Relaxed crystal structures

PbTiSiO5 (C2/c), relaxed in r2SCAN:
{"group": "C2/c", "cell": {"a": 6.776, "b": 8.976, "c": 7.178, "beta": 114.36}, "sites": [["Pb", "4e", 0, 0.326, 0.25], ["Ti", "4a", 0, 0, 0], ["Si", "4e", 0, 0.685, 0.25], ["O", "4e", 0, 0.0608, 0.25], ["O", "8f", 0.0889, 0.2082, 0.6137], ["O", "8f", 0.194, 0.4237, 0.9019]]}

BaPbTiO4 (P21), relaxed in r2SCAN:
{"group": "P2_1", "cell": {"a": 5.868, "b": 8.298, "c": 6.114, "beta": 121.01}, "sites": [["Ba", "2a", 0.9748, 0.43, 0.9939], ["Pb", "2a", 0.3464, 0.6961, 0.6821], ["Ti", "2a", 0.3334, 0.2251, 0.6653], ["O", "2a", 0.3978, 0.4402, 0.7009], ["O", "2a", 0.2458, 0.1762, 0.3412], ["O", "2a", 0.6464, 0.1422, 0.9058], ["O", "2a", 0.065, 0.1746, 0.7238]]}

Pb2TiO3(CO3) (R-3), relaxed in r2SCAN:
{"group": "R-3", "cell": {"a": 5.202, "c": 39.129}, "sites": [["Pb", "6c", 0, 0, 0.0565], ["Pb", "6c", 0, 0, 0.193], ["Ti", "6c", 0, 0, 0.3347], ["C", "6c", 0, 0, 0.4649], ["O", "18f", 0.3722, 0.0004, 0.0274], ["O", "18f", 0.1904, 0.3806, 0.1317]]}

PbTiSiO5 (Fmmm), relaxed in r2SCAN:
{"group": "Fmmm", "cell": {"a": 8.926, "b": 9.216, "c": 11.189}, "sites": [["Pb", "8h", 0, 0.2117, 0], ["Ti", "8i", 0, 0, 0.2914], ["Si", "8f", 0.25, 0.25, 0.25], ["O", "8i", 0, 0, 0.1389], ["O", "32p", 0.1472, 0.1488, 0.3377]]}

PbTiGeO5 (Fmmm), relaxed in r2SCAN:
{"group": "Fmmm", "cell": {"a": 9.184, "b": 9.375, "c": 11.205}, "sites": [["Pb", "8h", 0, 0.2104, 0], ["Ti", "8i", 0, 0, 0.2974], ["Ge", "8f", 0.25, 0.25, 0.25], ["O", "8i", 0, 0, 0.1455], ["O", "32p", 0.143, 0.1458, 0.3462]]}

PbTiGeO5 (Aem2), relaxed in r2SCAN:
{"group": "Aem2", "cell": {"a": 5.85, "b": 9.355, "c": 9.299}, "sites": [["Pb", "4c", 0.4579, 0.25, 0], ["Ti", "4c", 0.0674, 0.25, 0.2756], ["Ge", "4a", 0, 0, 0.017], ["O", "4c", 0.2249, 0.25, 0.7904], ["O", "8d", 0.171, 0.111, 0.1234], ["O", "8d", 0.1773, 0.1067, 0.4093]]}

PbTiO3 (Fd-3m), relaxed in r2SCAN:
{"group": "Fd-3m", "origin": 2, "cell": {"a": 10.249}, "sites": [["Pb", "16d", 0.5, 0.5, 0.5], ["Ti", "16c", 0, 0, 0], ["O", "48f", 0.3227, 0.125, 0.125]]}
